Relaxed structures from a DFT study of SiH4 adsorbed on GaN(0001), with OH on three in four of the top Ga atoms and H2O on the rest

They can include metastable forms and reference structures, such as a clean host or a free molecule. Learned potentials proposed many of the starting structures, and made any amorphous part.

A slab (Ga48H28N48O12Si), relaxed in r2SCAN+rVV10 with the first 57 atoms held:
137
Lattice="11.0056 0 0 -5.5028 9.5311 0 0 0 29" pbc="T T F"
H 1.828 0.011 5
H -0.904 1.588 5.001
H 1.827 3.166 5.001
H 7.331 3.188 5
H 4.599 4.765 5.001
H 7.33 6.343 5
H 1.828 6.365 5.001
H -0.904 7.942 5.001
H 1.827 9.52 5.001
N 7.339 0.003 6.021
N 4.586 1.588 5.954
N 10.085 1.588 6.021
N 1.836 3.18 6.021
N 7.339 3.174 6.02
N -0.917 4.766 5.954
N 4.582 4.765 6.021
N -3.667 6.357 6.02
N 1.836 6.351 6.021
N -0.921 7.942 6.021
N 4.586 7.942 5.954
N -3.667 9.528 6.02
Ga 3.708 0.068 6.604
Ga 0.917 1.588 6.64
Ga 6.341 1.589 6.604
Ga 3.708 3.109 6.604
Ga -1.795 3.245 6.604
Ga 0.839 4.766 6.604
Ga 6.42 4.765 6.64
Ga -1.795 6.286 6.604
Ga 3.708 6.422 6.604
Ga 0.917 7.942 6.64
Ga 6.342 7.943 6.604
Ga 3.708 9.463 6.603
N 3.668 0 8.56
N 9.171 0 8.56
N 0.917 1.589 8.56
N 6.42 1.589 8.56
N -1.834 3.177 8.56
N 3.668 3.177 8.56
N 0.917 4.766 8.56
N 6.42 4.766 8.56
N -1.834 6.354 8.56
N 3.668 6.354 8.56
N -4.586 7.943 8.56
N 0.917 7.943 8.56
Ga 1.834 0 9.198
Ga 7.337 0 9.198
Ga -0.917 1.589 9.198
Ga 4.586 1.589 9.198
Ga 1.834 3.177 9.198
Ga 7.337 3.177 9.198
Ga -0.917 4.766 9.198
Ga 4.586 4.766 9.198
Ga -3.668 6.354 9.198
Ga 1.834 6.354 9.198
Ga -0.917 7.943 9.198
Ga 4.586 7.943 9.198
N -0.913 1.601 11.132
N 1.836 3.173 11.143
N 7.336 3.164 11.144
N -0.917 4.775 11.141
N 4.586 4.769 11.142
N 7.338 6.341 11.133
N 1.828 6.357 11.142
N -0.912 7.941 11.145
N 4.585 7.955 11.136
N -3.666 9.525 11.13
N 4.59 1.591 11.154
N 1.823 9.528 11.15
Ga 9.167 0.021 11.772
Ga 0.919 1.575 11.777
Ga 6.418 1.583 11.826
Ga -1.83 3.19 11.791
Ga 3.671 3.178 11.786
Ga 0.913 4.765 11.787
Ga 6.427 4.753 11.783
Ga -1.837 6.358 11.803
Ga 3.664 6.369 11.765
Ga -4.579 7.932 11.768
Ga 0.914 7.938 11.818
Ga -1.835 9.528 11.79
N 9.178 0.04 13.707
N 0.931 1.565 13.708
N -1.827 3.202 13.724
N 6.419 4.734 13.716
N 0.921 4.755 13.733
N -1.853 6.359 13.746
N 3.676 6.388 13.71
N 6.423 7.919 13.7
N -1.843 9.529 13.723
N 6.413 1.572 13.802
N 3.669 3.198 13.754
N 0.917 7.922 13.771
Ga 1.822 3.162 14.302
Ga 4.597 4.792 14.284
Ga 4.598 7.982 14.267
Ga -0.9 1.622 14.361
Ga 4.56 1.579 14.395
Ga 7.36 3.167 14.399
Ga -0.917 4.781 14.402
Ga 1.848 6.335 14.39
Ga 7.319 6.338 14.383
Ga -0.936 7.945 14.399
Ga -3.669 9.507 14.372
Ga 1.856 9.507 14.408
O 4.218 1.637 16.21
O -0.626 1.799 16.17
O 1.857 2.861 16.223
O 7.659 3.321 16.211
O -0.698 5.08 16.199
O 4.586 5.065 16.202
O 2.186 6.091 16.188
O 6.968 6.23 16.2
O -1.017 8.18 16.215
O 4.667 8.232 16.188
O -3.959 9.369 16.193
O 2.247 9.381 16.204
H 2.67 2.295 16.419
H 3.706 5.521 16.416
H 5.393 5.639 16.401
H 5.525 8.742 16.386
H 3.845 8.753 16.429
H 1.014 2.376 16.456
H 7.398 5.42 16.523
H 4.273 0.735 16.567
H 9.567 2.112 16.592
H 1.44 5.638 16.608
H -3.319 8.746 16.569
H -1.25 4.495 16.728
H -0.957 7.318 16.652
H 1.561 8.912 16.694
H 6.977 2.908 16.755
H 5.903 3.114 18.439
H 3.5 3.007 18.762
H 4.849 0.986 18.948
Si 4.805 2.448 19.178
H 5.005 2.708 20.626

A slab (Ga48H28N48O12Si), relaxed in r2SCAN+rVV10 with the first 57 atoms held:
137
Lattice="11.0056 0 0 -5.5028 9.5311 0 0 0 29" pbc="T T F"
H 1.828 0.011 5
H -0.904 1.588 5.001
H 1.827 3.166 5.001
H 7.331 3.188 5
H 4.599 4.765 5.001
H 7.33 6.343 5
H 1.828 6.365 5.001
H -0.904 7.942 5.001
H 1.827 9.52 5.001
N 7.339 0.003 6.021
N 4.586 1.588 5.954
N 10.085 1.588 6.021
N 1.836 3.18 6.021
N 7.339 3.174 6.02
N -0.917 4.766 5.954
N 4.582 4.765 6.021
N -3.667 6.357 6.02
N 1.836 6.351 6.021
N -0.921 7.942 6.021
N 4.586 7.942 5.954
N -3.667 9.528 6.02
Ga 3.708 0.068 6.604
Ga 0.917 1.588 6.64
Ga 6.341 1.589 6.604
Ga 3.708 3.109 6.604
Ga -1.795 3.245 6.604
Ga 0.839 4.766 6.604
Ga 6.42 4.765 6.64
Ga -1.795 6.286 6.604
Ga 3.708 6.422 6.604
Ga 0.917 7.942 6.64
Ga 6.342 7.943 6.604
Ga 3.708 9.463 6.603
N 3.668 0 8.56
N 9.171 0 8.56
N 0.917 1.589 8.56
N 6.42 1.589 8.56
N -1.834 3.177 8.56
N 3.668 3.177 8.56
N 0.917 4.766 8.56
N 6.42 4.766 8.56
N -1.834 6.354 8.56
N 3.668 6.354 8.56
N -4.586 7.943 8.56
N 0.917 7.943 8.56
Ga 1.834 0 9.198
Ga 7.337 0 9.198
Ga -0.917 1.589 9.198
Ga 4.586 1.589 9.198
Ga 1.834 3.177 9.198
Ga 7.337 3.177 9.198
Ga -0.917 4.766 9.198
Ga 4.586 4.766 9.198
Ga -3.668 6.354 9.198
Ga 1.834 6.354 9.198
Ga -0.917 7.943 9.198
Ga 4.586 7.943 9.198
N -0.913 1.603 11.132
N 1.836 3.172 11.144
N 7.335 3.164 11.142
N -0.916 4.776 11.141
N 4.587 4.77 11.142
N 7.34 6.342 11.134
N 1.828 6.356 11.142
N -0.913 7.943 11.145
N 4.585 7.955 11.136
N -3.668 9.526 11.132
N 1.825 9.526 11.148
N 4.588 1.59 11.153
Ga 9.168 0.021 11.771
Ga 0.917 1.577 11.781
Ga 6.418 1.581 11.82
Ga -1.833 3.192 11.79
Ga 3.672 3.179 11.784
Ga 0.913 4.763 11.79
Ga 6.429 4.753 11.784
Ga -1.835 6.358 11.804
Ga 3.664 6.368 11.764
Ga -4.579 7.931 11.77
Ga 0.914 7.938 11.817
Ga -1.837 9.528 11.792
N 3.655 -0.001 13.727
N 9.179 0.041 13.705
N 0.927 1.569 13.715
N -1.833 3.206 13.721
N 6.423 4.736 13.717
N 0.921 4.751 13.738
N -1.848 6.361 13.748
N 3.676 6.387 13.709
N 6.424 7.918 13.704
N 6.412 1.565 13.789
N 3.674 3.198 13.75
N 0.917 7.921 13.768
Ga 1.828 3.161 14.303
Ga 4.6 4.793 14.284
Ga 4.596 7.981 14.265
Ga -0.905 1.628 14.363
Ga 4.565 1.578 14.385
Ga 7.354 3.161 14.4
Ga -0.921 4.779 14.405
Ga 1.848 6.335 14.391
Ga 7.325 6.337 14.383
Ga -0.934 7.948 14.401
Ga -3.674 9.509 14.375
Ga 1.857 9.506 14.403
O 4.249 1.664 16.21
O -0.706 1.864 16.173
O 1.958 2.859 16.222
O 7.598 3.225 16.216
O -0.767 5.113 16.204
O 4.628 5.071 16.199
O 2.201 6.114 16.187
O 6.982 6.252 16.203
O -1.011 8.181 16.218
O 4.641 8.233 16.186
O -3.983 9.408 16.196
O 2.237 9.363 16.202
H 2.821 2.319 16.384
H 3.769 5.54 16.433
H 5.457 5.626 16.392
H 3.804 8.742 16.418
H 5.482 8.757 16.394
H 9.438 2.137 16.529
H 1.177 2.337 16.515
H 4.293 0.771 16.587
H 7.503 5.524 16.575
H 1.449 5.688 16.621
H -3.363 8.776 16.588
H 6.891 2.787 16.704
H -0.96 4.331 16.733
H -0.978 7.318 16.656
H 1.561 8.862 16.674
H 10.152 0.131 18.717
H 0.929 1.784 18.769
H -1.39 2.495 18.884
Si -0.423 1.436 19.263
H -0.379 1.349 20.744

A slab (Ga48H28N48O12Si), relaxed in r2SCAN+rVV10 with the first 57 atoms held:
137
Lattice="11.0056 0 0 -5.5028 9.5311 0 0 0 29" pbc="T T F"
H 1.828 0.011 5
H -0.904 1.588 5.001
H 1.827 3.166 5.001
H 7.331 3.188 5
H 4.599 4.765 5.001
H 7.33 6.343 5
H 1.828 6.365 5.001
H -0.904 7.942 5.001
H 1.827 9.52 5.001
N 7.339 0.003 6.021
N 4.586 1.588 5.954
N 10.085 1.588 6.021
N 1.836 3.18 6.021
N 7.339 3.174 6.02
N -0.917 4.766 5.954
N 4.582 4.765 6.021
N -3.667 6.357 6.02
N 1.836 6.351 6.021
N -0.921 7.942 6.021
N 4.586 7.942 5.954
N -3.667 9.528 6.02
Ga 3.708 0.068 6.604
Ga 0.917 1.588 6.64
Ga 6.341 1.589 6.604
Ga 3.708 3.109 6.604
Ga -1.795 3.245 6.604
Ga 0.839 4.766 6.604
Ga 6.42 4.765 6.64
Ga -1.795 6.286 6.604
Ga 3.708 6.422 6.604
Ga 0.917 7.942 6.64
Ga 6.342 7.943 6.604
Ga 3.708 9.463 6.603
N 3.668 0 8.56
N 9.171 0 8.56
N 0.917 1.589 8.56
N 6.42 1.589 8.56
N -1.834 3.177 8.56
N 3.668 3.177 8.56
N 0.917 4.766 8.56
N 6.42 4.766 8.56
N -1.834 6.354 8.56
N 3.668 6.354 8.56
N -4.586 7.943 8.56
N 0.917 7.943 8.56
Ga 1.834 0 9.198
Ga 7.337 0 9.198
Ga -0.917 1.589 9.198
Ga 4.586 1.589 9.198
Ga 1.834 3.177 9.198
Ga 7.337 3.177 9.198
Ga -0.917 4.766 9.198
Ga 4.586 4.766 9.198
Ga -3.668 6.354 9.198
Ga 1.834 6.354 9.198
Ga -0.917 7.943 9.198
Ga 4.586 7.943 9.198
N -0.913 1.601 11.132
N 1.836 3.173 11.143
N 7.336 3.163 11.144
N -0.916 4.775 11.141
N 4.586 4.769 11.142
N 7.338 6.34 11.133
N 1.828 6.356 11.142
N -0.912 7.942 11.145
N 4.585 7.955 11.135
N -3.666 9.525 11.13
N 4.589 1.591 11.154
N 1.823 9.528 11.15
Ga 9.167 0.021 11.772
Ga 0.919 1.575 11.777
Ga 6.418 1.583 11.826
Ga -1.831 3.19 11.79
Ga 3.671 3.178 11.786
Ga 0.913 4.765 11.787
Ga 6.427 4.753 11.783
Ga -1.837 6.358 11.802
Ga 3.664 6.368 11.765
Ga -4.579 7.931 11.767
Ga 0.914 7.938 11.817
Ga -1.835 9.528 11.79
N 9.178 0.04 13.706
N 0.931 1.565 13.708
N -1.827 3.202 13.724
N 6.42 4.734 13.717
N 0.92 4.755 13.734
N -1.853 6.36 13.745
N 3.676 6.387 13.71
N 6.423 7.919 13.699
N -1.844 9.529 13.723
N 6.413 1.572 13.802
N 3.669 3.198 13.755
N 0.917 7.922 13.77
Ga 1.822 3.162 14.303
Ga 4.597 4.792 14.285
Ga 4.598 7.981 14.266
Ga -0.9 1.622 14.361
Ga 4.559 1.578 14.396
Ga 7.36 3.166 14.4
Ga -0.918 4.781 14.402
Ga 1.849 6.336 14.389
Ga 7.319 6.338 14.382
Ga -0.936 7.945 14.398
Ga -3.67 9.506 14.372
Ga 1.856 9.507 14.407
O 4.217 1.638 16.211
O -0.627 1.802 16.169
O 1.855 2.862 16.224
O 7.657 3.317 16.211
O -0.709 5.083 16.2
O 4.586 5.07 16.202
O 2.185 6.096 16.188
O 6.965 6.238 16.198
O -1.016 8.178 16.215
O 4.663 8.231 16.187
O -3.962 9.368 16.192
O 2.249 9.378 16.203
H 2.666 2.295 16.422
H 3.706 5.527 16.415
H 5.392 5.646 16.4
H 5.521 8.743 16.385
H 3.84 8.751 16.425
H 1.01 2.378 16.457
H 7.401 5.436 16.53
H 4.272 0.737 16.569
H 9.565 2.113 16.591
H 1.439 5.643 16.608
H -3.325 8.743 16.57
H -1.256 4.49 16.727
H -0.958 7.315 16.65
H 1.564 8.905 16.692
H 6.974 2.905 16.754
H 5.903 3.054 18.452
H 3.498 2.983 18.774
H 4.818 0.939 18.953
Si 4.794 2.403 19.189
H 4.995 2.652 20.638

A slab (Ga48H28N48O12Si), relaxed in r2SCAN+rVV10 with the first 57 atoms held:
137
Lattice="11.0056 0 0 -5.5028 9.5311 0 0 0 29" pbc="T T F"
H 1.828 0.011 5
H -0.904 1.588 5.001
H 1.827 3.166 5.001
H 7.331 3.188 5
H 4.599 4.765 5.001
H 7.33 6.343 5
H 1.828 6.365 5.001
H -0.904 7.942 5.001
H 1.827 9.52 5.001
N 7.339 0.003 6.021
N 4.586 1.588 5.954
N 10.085 1.588 6.021
N 1.836 3.18 6.021
N 7.339 3.174 6.02
N -0.917 4.766 5.954
N 4.582 4.765 6.021
N -3.667 6.357 6.02
N 1.836 6.351 6.021
N -0.921 7.942 6.021
N 4.586 7.942 5.954
N -3.667 9.528 6.02
Ga 3.708 0.068 6.604
Ga 0.917 1.588 6.64
Ga 6.341 1.589 6.604
Ga 3.708 3.109 6.604
Ga -1.795 3.245 6.604
Ga 0.839 4.766 6.604
Ga 6.42 4.765 6.64
Ga -1.795 6.286 6.604
Ga 3.708 6.422 6.604
Ga 0.917 7.942 6.64
Ga 6.342 7.943 6.604
Ga 3.708 9.463 6.603
N 3.668 0 8.56
N 9.171 0 8.56
N 0.917 1.589 8.56
N 6.42 1.589 8.56
N -1.834 3.177 8.56
N 3.668 3.177 8.56
N 0.917 4.766 8.56
N 6.42 4.766 8.56
N -1.834 6.354 8.56
N 3.668 6.354 8.56
N -4.586 7.943 8.56
N 0.917 7.943 8.56
Ga 1.834 0 9.198
Ga 7.337 0 9.198
Ga -0.917 1.589 9.198
Ga 4.586 1.589 9.198
Ga 1.834 3.177 9.198
Ga 7.337 3.177 9.198
Ga -0.917 4.766 9.198
Ga 4.586 4.766 9.198
Ga -3.668 6.354 9.198
Ga 1.834 6.354 9.198
Ga -0.917 7.943 9.198
Ga 4.586 7.943 9.198
N -0.913 1.602 11.133
N 1.836 3.173 11.144
N 7.335 3.163 11.143
N -0.916 4.774 11.141
N 4.586 4.77 11.142
N 7.338 6.341 11.133
N 1.828 6.356 11.142
N -0.913 7.943 11.145
N 4.585 7.955 11.136
N -3.667 9.526 11.132
N 1.824 9.527 11.149
N 4.588 1.591 11.153
Ga 9.168 0.021 11.771
Ga 0.918 1.576 11.78
Ga 6.418 1.582 11.823
Ga -1.833 3.191 11.792
Ga 3.671 3.179 11.785
Ga 0.913 4.764 11.789
Ga 6.428 4.753 11.783
Ga -1.837 6.357 11.8
Ga 3.664 6.368 11.765
Ga -4.579 7.932 11.769
Ga 0.915 7.938 11.816
Ga -1.836 9.529 11.791
N 3.658 -0.001 13.727
N 9.18 0.04 13.706
N 0.929 1.568 13.714
N -1.832 3.203 13.726
N 6.421 4.735 13.716
N 0.92 4.753 13.737
N -1.852 6.358 13.74
N 3.675 6.387 13.71
N 6.424 7.919 13.702
N 6.412 1.568 13.794
N 3.671 3.199 13.752
N 0.918 7.922 13.768
Ga 1.825 3.163 14.305
Ga 4.599 4.793 14.285
Ga 4.598 7.981 14.266
Ga -0.903 1.625 14.365
Ga 4.563 1.58 14.39
Ga 7.354 3.164 14.402
Ga -0.921 4.781 14.401
Ga 1.848 6.336 14.392
Ga 7.323 6.337 14.381
Ga -0.935 7.944 14.392
Ga -3.671 9.508 14.375
Ga 1.857 9.506 14.403
O 4.237 1.678 16.209
O -0.65 1.829 16.172
O 1.906 2.861 16.226
O 7.599 3.263 16.22
O -0.754 5.11 16.2
O 4.616 5.072 16.2
O 2.198 6.109 16.187
O 6.976 6.243 16.2
O -1.023 8.114 16.214
O 4.66 8.233 16.188
O -3.96 9.384 16.197
O 2.254 9.375 16.199
H 2.752 2.317 16.401
H 3.75 5.537 16.428
H 5.438 5.635 16.391
H 3.829 8.749 16.421
H 5.511 8.749 16.39
H 1.097 2.349 16.485
H 4.282 0.795 16.605
H 9.515 2.062 16.591
H 7.459 5.479 16.553
H 1.446 5.682 16.623
H -0.995 7.225 16.6
H -3.331 8.752 16.577
H 6.892 2.832 16.714
H -1.085 4.38 16.734
H 1.575 8.904 16.698
H 0.379 9.437 18.577
H -2.043 9.432 18.684
H -0.809 7.362 19.015
Si -0.804 8.827 19.23
H -0.736 9.102 20.686

A slab (Ga48H28N48O12Si), relaxed in r2SCAN+rVV10 with the first 57 atoms held:
137
Lattice="11.0056 0 0 -5.5028 9.5311 0 0 0 29" pbc="T T F"
H 1.828 0.011 5
H -0.904 1.588 5.001
H 1.827 3.166 5.001
H 7.331 3.188 5
H 4.599 4.765 5.001
H 7.33 6.343 5
H 1.828 6.365 5.001
H -0.904 7.942 5.001
H 1.827 9.52 5.001
N 7.339 0.003 6.021
N 4.586 1.588 5.954
N 10.085 1.588 6.021
N 1.836 3.18 6.021
N 7.339 3.174 6.02
N -0.917 4.766 5.954
N 4.582 4.765 6.021
N -3.667 6.357 6.02
N 1.836 6.351 6.021
N -0.921 7.942 6.021
N 4.586 7.942 5.954
N -3.667 9.528 6.02
Ga 3.708 0.068 6.604
Ga 0.917 1.588 6.64
Ga 6.341 1.589 6.604
Ga 3.708 3.109 6.604
Ga -1.795 3.245 6.604
Ga 0.839 4.766 6.604
Ga 6.42 4.765 6.64
Ga -1.795 6.286 6.604
Ga 3.708 6.422 6.604
Ga 0.917 7.942 6.64
Ga 6.342 7.943 6.604
Ga 3.708 9.463 6.603
N 3.668 0 8.56
N 9.171 0 8.56
N 0.917 1.589 8.56
N 6.42 1.589 8.56
N -1.834 3.177 8.56
N 3.668 3.177 8.56
N 0.917 4.766 8.56
N 6.42 4.766 8.56
N -1.834 6.354 8.56
N 3.668 6.354 8.56
N -4.586 7.943 8.56
N 0.917 7.943 8.56
Ga 1.834 0 9.198
Ga 7.337 0 9.198
Ga -0.917 1.589 9.198
Ga 4.586 1.589 9.198
Ga 1.834 3.177 9.198
Ga 7.337 3.177 9.198
Ga -0.917 4.766 9.198
Ga 4.586 4.766 9.198
Ga -3.668 6.354 9.198
Ga 1.834 6.354 9.198
Ga -0.917 7.943 9.198
Ga 4.586 7.943 9.198
N -0.913 1.601 11.132
N 1.836 3.173 11.143
N 7.337 3.164 11.144
N -0.917 4.775 11.141
N 4.586 4.769 11.142
N 7.338 6.341 11.133
N 1.828 6.357 11.142
N -0.912 7.941 11.145
N 4.585 7.955 11.135
N -3.667 9.525 11.13
N 4.59 1.591 11.154
N 1.823 9.528 11.15
Ga 9.167 0.021 11.772
Ga 0.919 1.576 11.778
Ga 6.419 1.583 11.826
Ga -1.831 3.19 11.791
Ga 3.671 3.178 11.786
Ga 0.913 4.765 11.787
Ga 6.427 4.753 11.783
Ga -1.838 6.358 11.803
Ga 3.664 6.369 11.765
Ga -4.579 7.932 11.767
Ga 0.914 7.939 11.818
Ga -1.835 9.528 11.79
N 9.178 0.04 13.707
N 0.931 1.566 13.71
N -1.827 3.202 13.725
N 6.419 4.735 13.716
N 0.921 4.755 13.734
N -1.853 6.359 13.746
N 3.676 6.388 13.71
N 6.423 7.92 13.7
N -1.844 9.529 13.722
N 6.413 1.573 13.801
N 3.669 3.198 13.754
N 0.917 7.923 13.771
Ga 1.823 3.162 14.305
Ga 4.597 4.792 14.284
Ga 4.598 7.982 14.267
Ga -0.9 1.623 14.363
Ga 4.56 1.579 14.392
Ga 7.36 3.167 14.4
Ga -0.916 4.781 14.402
Ga 1.848 6.336 14.39
Ga 7.318 6.338 14.382
Ga -0.936 7.945 14.398
Ga -3.669 9.507 14.372
Ga 1.856 9.508 14.408
O 4.216 1.63 16.208
O -0.626 1.8 16.171
O 1.869 2.86 16.226
O 7.657 3.324 16.211
O -0.696 5.082 16.199
O 4.585 5.066 16.201
O 2.187 6.092 16.188
O 6.968 6.231 16.199
O -1.02 8.183 16.214
O 4.665 8.232 16.188
O -3.96 9.368 16.192
O 2.25 9.386 16.203
H 2.685 2.291 16.415
H 3.704 5.522 16.415
H 5.39 5.641 16.401
H 5.524 8.742 16.386
H 3.843 8.753 16.428
H 1.03 2.373 16.463
H 7.399 5.423 16.523
H 4.264 0.724 16.556
H 9.565 2.105 16.594
H 1.44 5.639 16.608
H -3.323 8.742 16.568
H -1.242 4.492 16.729
H -0.956 7.322 16.653
H 1.559 8.935 16.702
H 6.969 2.92 16.755
H 5.812 3.227 18.412
H 5.449 0.846 18.723
H 3.6 2.41 18.984
Si 5.054 2.202 19.169
H 5.388 2.348 20.608

A slab (Ga48H28N48O12Si), relaxed in r2SCAN+rVV10 with the first 57 atoms held:
137
Lattice="11.0056 0 0 -5.5028 9.5311 0 0 0 29" pbc="T T F"
H 1.828 0.011 5
H -0.904 1.588 5.001
H 1.827 3.166 5.001
H 7.331 3.188 5
H 4.599 4.765 5.001
H 7.33 6.343 5
H 1.828 6.365 5.001
H -0.904 7.942 5.001
H 1.827 9.52 5.001
N 7.339 0.003 6.021
N 4.586 1.588 5.954
N 10.085 1.588 6.021
N 1.836 3.18 6.021
N 7.339 3.174 6.02
N -0.917 4.766 5.954
N 4.582 4.765 6.021
N -3.667 6.357 6.02
N 1.836 6.351 6.021
N -0.921 7.942 6.021
N 4.586 7.942 5.954
N -3.667 9.528 6.02
Ga 3.708 0.068 6.604
Ga 0.917 1.588 6.64
Ga 6.341 1.589 6.604
Ga 3.708 3.109 6.604
Ga -1.795 3.245 6.604
Ga 0.839 4.766 6.604
Ga 6.42 4.765 6.64
Ga -1.795 6.286 6.604
Ga 3.708 6.422 6.604
Ga 0.917 7.942 6.64
Ga 6.342 7.943 6.604
Ga 3.708 9.463 6.603
N 3.668 0 8.56
N 9.171 0 8.56
N 0.917 1.589 8.56
N 6.42 1.589 8.56
N -1.834 3.177 8.56
N 3.668 3.177 8.56
N 0.917 4.766 8.56
N 6.42 4.766 8.56
N -1.834 6.354 8.56
N 3.668 6.354 8.56
N -4.586 7.943 8.56
N 0.917 7.943 8.56
Ga 1.834 0 9.198
Ga 7.337 0 9.198
Ga -0.917 1.589 9.198
Ga 4.586 1.589 9.198
Ga 1.834 3.177 9.198
Ga 7.337 3.177 9.198
Ga -0.917 4.766 9.198
Ga 4.586 4.766 9.198
Ga -3.668 6.354 9.198
Ga 1.834 6.354 9.198
Ga -0.917 7.943 9.198
Ga 4.586 7.943 9.198
N -0.918 1.589 11.138
N 4.585 1.597 11.143
N 1.835 3.173 11.147
N 7.335 3.165 11.134
N -0.912 4.768 11.139
N 4.585 4.775 11.143
N 7.341 6.344 11.133
N -0.908 7.948 11.137
N 4.577 7.949 11.149
N -3.67 9.529 11.13
N 1.831 9.527 11.145
N 1.831 6.355 11.153
Ga 3.669 0.005 11.776
Ga 9.161 0.013 11.806
Ga 0.913 1.579 11.781
Ga 6.417 1.579 11.808
Ga -1.837 3.181 11.783
Ga 3.676 3.185 11.791
Ga 6.423 4.749 11.775
Ga 0.915 4.762 11.794
Ga -1.824 6.36 11.774
Ga 3.665 6.361 11.801
Ga 0.919 7.948 11.819
Ga 6.421 7.936 11.758
N 3.663 0.01 13.704
N 0.922 1.568 13.719
N 6.406 1.574 13.749
N -1.836 3.188 13.71
N 3.677 3.209 13.748
N 6.431 4.743 13.704
N -1.825 6.366 13.716
N 6.43 7.921 13.698
N 9.167 0.023 13.759
N 0.913 4.745 13.757
N 3.666 6.375 13.768
N 0.913 7.939 13.761
Ga 1.839 3.155 14.304
Ga -3.657 6.334 14.265
Ga 4.601 7.97 14.311
Ga -3.656 9.517 14.348
Ga -0.91 1.618 14.383
Ga 4.575 1.592 14.369
Ga 7.348 3.151 14.384
Ga -0.938 4.767 14.37
Ga 4.616 4.788 14.381
Ga 1.823 6.35 14.385
Ga -0.929 7.966 14.377
Ga 7.327 0.001 14.494
H 1.838 9.517 16.043
O 4.257 1.661 16.195
O -0.646 1.911 16.18
O 1.971 2.845 16.224
O 7.59 3.106 16.198
O 5.003 4.901 16.184
O -1.025 5.057 16.202
O 7.321 6.096 16.205
O 1.884 6.193 16.229
O 4.995 8.074 16.171
O -1.214 8.195 16.181
O -3.841 9.355 16.188
H 2.837 2.299 16.375
H -2.907 5.535 16.444
H 6.458 5.593 16.397
H 5.865 8.615 16.357
H 1.182 2.323 16.505
H 1.081 5.75 16.542
H -3.068 8.849 16.5
H 4.339 0.769 16.568
H 9.501 2.047 16.61
H -0.992 4.2 16.648
H 6.763 2.924 16.66
H 4.255 5.161 16.733
H -0.957 7.421 16.696
H 4.297 8.082 16.896
H 2.525 7.182 17.262
O 3.073 7.796 17.846
H 8.283 0.75 18.412
H 0.812 8.856 18.483
Si 2.271 8.928 18.743
H 2.529 8.666 20.18
